Relaxed surfaces of CaCu4Sn2 (I4/mcm)

Miller indices refer to the conventional cell with roughly a = 8.1 Å, c = 7.9 Å. A slab's termination, or an adsorbate's site, needn't be the most stable one. Unless it was free, the lattice is the bulk crystal's, which may come from another functional.

A (310) slab (6 Ca, 24 Cu and 12 Sn atoms), relaxed in RPBE with the first 14 atoms held:
42
Lattice="7.9246 0 0 -3.9623 12.9761 0 0 0 21.3724" pbc="T T F"
Cu 2.668 0.136 10.105
Cu 5.256 0.136 10.105
Sn 0 0.369 10.222
Sn 0 4.726 10.318
Cu 2.668 4.609 10.55
Cu 5.256 4.609 10.55
Ca -1.981 7.786 10.686
Ca 1.981 7.786 10.686
Cu -2.668 10.962 10.822
Cu 2.668 10.962 10.822
Sn 0 10.845 11.055
Sn 3.962 2.227 11.151
Cu 1.294 2.46 11.267
Cu 6.63 2.46 11.267
Sn 0 8.002 7.5
Sn 0 12.638 7.612
Cu 2.674 7.853 7.796
Cu 5.251 7.853 7.796
Cu -2.643 12.382 8.048
Cu 2.643 12.382 8.048
Sn 3.962 5.427 8.137
Ca 2.035 2.548 8.256
Ca 5.89 2.548 8.256
Cu -1.317 5.775 8.309
Cu 1.317 5.775 8.309
Sn 3.962 10.091 8.407
Cu -1.267 10.181 8.592
Cu 1.267 10.181 8.592
Cu -1.267 5.391 12.78
Cu 1.267 5.391 12.78
Sn 3.962 5.481 12.966
Ca 1.927 0.048 13.116
Ca 5.997 0.048 13.116
Cu -1.317 9.796 13.063
Cu 1.317 9.796 13.063
Sn 3.962 10.144 13.236
Cu 2.643 3.189 13.325
Cu 5.282 3.189 13.325
Cu 2.674 7.719 13.577
Cu 5.251 7.719 13.577
Sn 0 2.933 13.76
Sn 0 7.57 13.872

A (310) slab (6 Ca, 24 Cu and 12 Sn atoms), relaxed in RPBE with the first 22 atoms held:
42
Lattice="7.9246 0 0 -3.9623 12.9761 0 0 0 21.3724" pbc="T T F"
Sn 0 8.002 6.25
Sn 0 12.638 6.362
Cu 2.674 7.853 6.546
Cu 5.251 7.853 6.546
Cu -2.643 12.382 6.798
Cu 2.643 12.382 6.798
Sn 3.962 5.427 6.887
Ca 2.035 2.548 7.006
Ca 5.89 2.548 7.006
Cu -1.317 5.775 7.059
Cu 1.317 5.775 7.059
Sn 3.962 10.091 7.157
Cu -1.267 10.181 7.342
Cu 1.267 10.181 7.342
Cu 2.668 0.136 8.855
Cu 5.256 0.136 8.855
Sn 0 0.369 8.972
Sn 0 4.726 9.068
Cu 2.668 4.609 9.3
Cu 5.256 4.609 9.3
Ca -1.981 7.786 9.436
Ca 1.981 7.786 9.436
Cu -2.705 10.884 9.586
Cu 2.703 10.884 9.586
Sn -0.002 10.881 9.748
Sn 3.96 2.195 9.976
Cu 1.274 2.487 10.051
Cu 6.648 2.487 10.052
Cu -1.269 5.383 11.534
Cu 1.265 5.384 11.532
Sn 3.961 5.473 11.707
Cu -1.314 9.783 11.756
Cu 1.31 9.783 11.756
Ca 1.914 0.034 11.857
Ca 6.004 0.034 11.858
Sn 3.961 10.13 12.02
Cu 2.634 3.192 12.116
Cu 5.286 3.191 12.117
Cu 2.669 7.711 12.323
Cu 5.251 7.711 12.322
Sn -0.002 2.927 12.559
Sn -0.003 7.571 12.61

A (310) slab with O added as an adsorbate (6 Ca, 24 Cu, 1 O and 12 Sn atoms), relaxed in RPBE with the first 22 atoms held:
43
Lattice="7.9246 0 0 -3.9623 12.9761 0 0 0 21.3724" pbc="T T F"
Sn 0 8.002 6.25
Sn 0 12.638 6.362
Cu 2.674 7.853 6.546
Cu 5.251 7.853 6.546
Cu -2.643 12.382 6.798
Cu 2.643 12.382 6.798
Sn 3.962 5.427 6.887
Ca 2.035 2.548 7.006
Ca 5.89 2.548 7.006
Cu -1.317 5.775 7.059
Cu 1.317 5.775 7.059
Sn 3.962 10.091 7.157
Cu -1.267 10.181 7.342
Cu 1.267 10.181 7.342
Cu 2.668 0.136 8.855
Cu 5.256 0.136 8.855
Sn 0 0.369 8.972
Sn 0 4.726 9.068
Cu 2.668 4.609 9.3
Cu 5.256 4.609 9.3
Ca -1.981 7.786 9.436
Ca 1.981 7.786 9.436
Cu -2.696 10.899 9.577
Cu 2.696 10.909 9.576
Sn 0.001 10.9 9.718
Sn 3.964 2.177 9.999
Cu 1.296 2.47 9.959
Cu 6.63 2.471 9.956
Cu -1.282 5.602 11.449
Cu 1.281 5.6 11.447
Sn 3.963 5.54 11.651
Cu -1.319 9.798 11.72
Cu 1.316 9.792 11.718
Sn 3.96 10.058 11.916
Ca 1.801 0.063 12.033
Ca 6.125 0.061 12.03
Cu 2.593 3.324 11.992
Cu 5.334 3.325 11.99
Cu 2.657 7.726 12.331
Cu 5.264 7.729 12.334
Sn 0 2.896 12.409
Sn -0.001 7.672 12.723
O 0 0.785 12.927

A (310) slab with O added as an adsorbate (6 Ca, 24 Cu, 1 O and 12 Sn atoms), relaxed in RPBE with the first 22 atoms held:
43
Lattice="7.9246 0 0 -3.9623 12.9761 0 0 0 21.3724" pbc="T T F"
Sn 0 8.002 6.25
Sn 0 12.638 6.362
Cu 2.674 7.853 6.546
Cu 5.251 7.853 6.546
Cu -2.643 12.382 6.798
Cu 2.643 12.382 6.798
Sn 3.962 5.427 6.887
Ca 2.035 2.548 7.006
Ca 5.89 2.548 7.006
Cu -1.317 5.775 7.059
Cu 1.317 5.775 7.059
Sn 3.962 10.091 7.157
Cu -1.267 10.181 7.342
Cu 1.267 10.181 7.342
Cu 2.668 0.136 8.855
Cu 5.256 0.136 8.855
Sn 0 0.369 8.972
Sn 0 4.726 9.068
Cu 2.668 4.609 9.3
Cu 5.256 4.609 9.3
Ca -1.981 7.786 9.436
Ca 1.981 7.786 9.436
Cu -2.689 10.902 9.546
Cu 2.687 10.911 9.545
Sn -0.002 10.903 9.684
Sn 3.963 2.184 9.993
Cu 1.282 2.461 10.003
Cu 6.642 2.466 10.002
Cu -1.267 5.581 11.563
Cu 1.267 5.584 11.565
Sn 3.963 5.622 11.623
Cu -1.302 9.805 11.673
Cu 1.297 9.801 11.671
Sn 3.958 10.148 11.853
Ca 1.793 0.069 12
Ca 6.126 0.066 11.996
Cu 2.623 3.351 12.009
Cu 5.3 3.352 12.01
Sn -0.002 3.224 12.425
Cu 2.653 7.793 12.39
Cu 5.267 7.796 12.391
O 3.96 12.129 12.739
Sn -0.002 7.712 12.768

A (310) slab with CO added as an adsorbate (1 C, 6 Ca, 24 Cu, 1 O and 12 Sn atoms), relaxed in RPBE with the first 22 atoms held:
44
Lattice="7.9246 0 0 -3.9623 12.9761 0 0 0 21.3724" pbc="T T F"
Sn 0 8.002 6.25
Sn 0 12.638 6.362
Cu 2.674 7.853 6.546
Cu 5.251 7.853 6.546
Cu -2.643 12.382 6.798
Cu 2.643 12.382 6.798
Sn 3.962 5.427 6.887
Ca 2.035 2.548 7.006
Ca 5.89 2.548 7.006
Cu -1.317 5.775 7.059
Cu 1.317 5.775 7.059
Sn 3.962 10.091 7.157
Cu -1.267 10.181 7.342
Cu 1.267 10.181 7.342
Cu 2.668 0.136 8.855
Cu 5.256 0.136 8.855
Sn 0 0.369 8.972
Sn 0 4.726 9.068
Cu 2.668 4.609 9.3
Cu 5.256 4.609 9.3
Ca -1.981 7.786 9.436
Ca 1.981 7.786 9.436
Cu -2.703 10.88 9.596
Cu 2.705 10.89 9.596
Sn 3.965 2.251 9.738
Sn 0.002 10.889 9.715
Cu 1.283 2.498 10.101
Cu 6.644 2.499 10.098
Cu -1.287 5.245 11.572
Cu 1.289 5.246 11.578
Sn 3.963 5.464 11.656
Cu -1.324 9.704 11.67
Cu 1.329 9.706 11.668
Ca 1.959 0.014 11.935
Ca 5.975 0.019 11.938
Sn 3.964 10.134 12.023
Cu 2.647 3.105 12.211
Cu 5.282 3.105 12.211
Cu 2.684 7.688 12.319
Cu 5.245 7.687 12.32
Sn 0.003 7.481 12.504
Sn 0.002 2.938 12.627
C 3.966 1.781 12.692
O 3.965 0.551 13.053

A (310) slab with CO added as an adsorbate (1 C, 6 Ca, 24 Cu, 1 O and 12 Sn atoms), relaxed in RPBE with the first 22 atoms held:
44
Lattice="7.9246 0 0 -3.9623 12.9761 0 0 0 21.3724" pbc="T T F"
Sn 0 8.002 6.25
Sn 0 12.638 6.362
Cu 2.674 7.853 6.546
Cu 5.251 7.853 6.546
Cu -2.643 12.382 6.798
Cu 2.643 12.382 6.798
Sn 3.962 5.427 6.887
Ca 2.035 2.548 7.006
Ca 5.89 2.548 7.006
Cu -1.317 5.775 7.059
Cu 1.317 5.775 7.059
Sn 3.962 10.091 7.157
Cu -1.267 10.181 7.342
Cu 1.267 10.181 7.342
Cu 2.668 0.136 8.855
Cu 5.256 0.136 8.855
Sn 0 0.369 8.972
Sn 0 4.726 9.068
Cu 2.668 4.609 9.3
Cu 5.256 4.609 9.3
Ca -1.981 7.786 9.436
Ca 1.981 7.786 9.436
Cu -2.697 10.914 9.572
Cu 2.697 10.916 9.574
Sn 0 10.791 9.664
Sn 3.966 2.203 9.945
Cu 1.281 2.471 10.017
Cu 6.647 2.471 10.015
Cu -1.262 5.466 11.505
Cu 1.266 5.462 11.503
Sn 3.963 5.61 11.625
Ca 1.966 0.096 11.977
Ca 5.966 0.099 11.976
Cu 2.631 3.333 12.005
Cu 5.3 3.335 12.005
Sn 3.967 10.179 11.951
Cu -1.325 10.018 12.094
Cu 1.331 10.02 12.083
Cu 2.658 7.834 12.289
Cu 5.275 7.829 12.293
Sn 0.002 3.009 12.482
Sn 0.005 7.624 12.475
C 0.003 11.331 12.639
O 0.004 12.548 13.049
